Relaxed point defects in PbTeSe3 (P21/c)

Each is one defect in a periodic cell, named by the atoms that it adds and removes. Nearby atoms may have rearranged, and its site needn't be the most stable one. Unless it was free, the lattice is the bulk crystal's, which may come from another functional.

One Se vacancy (Pb16Se47Te16), relaxed in r2SCAN+rVV10:
79
Lattice="0 13.4516 0 -11.8328 -6.7258 -0.0233 1.2585 -13.4516 15.0634" pbc="T T T"
Te -11.136 1.402 0.938
Te -5.19 1.578 0.944
Te -5.331 8.309 0.945
Te -11.336 -5.035 1.083
Se -8.66 1.872 1.132
Se -2.699 2.036 1.12
Se -2.813 8.649 1.092
Se -8.846 -4.487 1.204
Se -5.819 -2.838 1.928
Se -5.907 3.832 1.898
Pb -3.095 -1.895 1.992
Pb -9.209 4.86 2.024
Pb -3.307 4.985 1.994
Se 0.026 10.369 2.015
Pb -8.74 -1.574 2.101
Se -11.507 -0.443 2.666
Se -11.587 -6.848 2.865
Se -5.589 -0.015 2.884
Se -5.751 6.71 2.876
Se -8.86 -3.438 4.349
Se -2.825 3.314 4.4
Se -2.829 -3.439 4.528
Se -8.742 3.257 4.501
Pb -11.251 1.278 5.234
Se -8.515 -6.345 5.438
Se -2.597 -6.281 5.44
Pb -11.256 -5.396 5.388
Pb -5.308 -5.282 5.45
Se -8.525 0.359 5.421
Pb -5.284 1.489 5.437
Se -2.602 0.439 5.462
Se -5.664 -8.179 6.339
Se -5.716 -1.415 6.308
Se 0.201 5.199 6.35
Te -9.103 -8.609 6.44
Te -9.128 -1.932 6.375
Te -3.217 -1.832 6.448
Se 0.22 -1.485 6.409
Te -3.162 4.858 6.392
Se -11.062 -11.676 8.391
Te -1.725 -4.516 8.441
Te -7.627 -11.251 8.505
Te -7.644 -4.503 8.54
Te -1.682 2.233 8.523
Se -11.022 -4.915 8.614
Se -5.136 -4.908 8.617
Se -5.126 1.798 8.615
Se -8.229 -6.823 9.445
Se -2.313 -6.795 9.43
Se -8.238 -13.55 9.45
Pb -5.52 -7.794 9.547
Pb 0.388 -7.802 9.486
Pb -5.557 -1.109 9.522
Se -2.297 -0.059 9.458
Pb 0.402 -1.06 9.566
Se -8.027 -9.655 10.428
Se -2.064 -2.924 10.388
Se -2.055 -9.634 10.467
Se -8.015 -2.925 10.482
Se -5.127 -12.943 11.973
Se -5.217 -6.21 12.044
Se 0.747 -6.201 12.004
Se 0.812 0.527 12.092
Pb -1.642 -11.162 12.987
Pb -7.595 -11.131 12.98
Se -4.915 -10.097 12.984
Pb -1.679 -4.335 12.968
Se -4.921 -3.359 13.006
Se 1.016 -3.338 13.031
Se 1.009 -10.043 13.136
Pb -7.654 -4.332 13.159
Se -2.173 -8.227 13.808
Se -7.983 -14.865 13.927
Te -5.471 -14.499 13.94
Se -8.025 -8.268 13.905
Se -2.054 -1.45 13.918
Te -5.529 -7.821 13.974
Te 0.3 -7.738 13.952
Te 0.463 -1.051 14.039
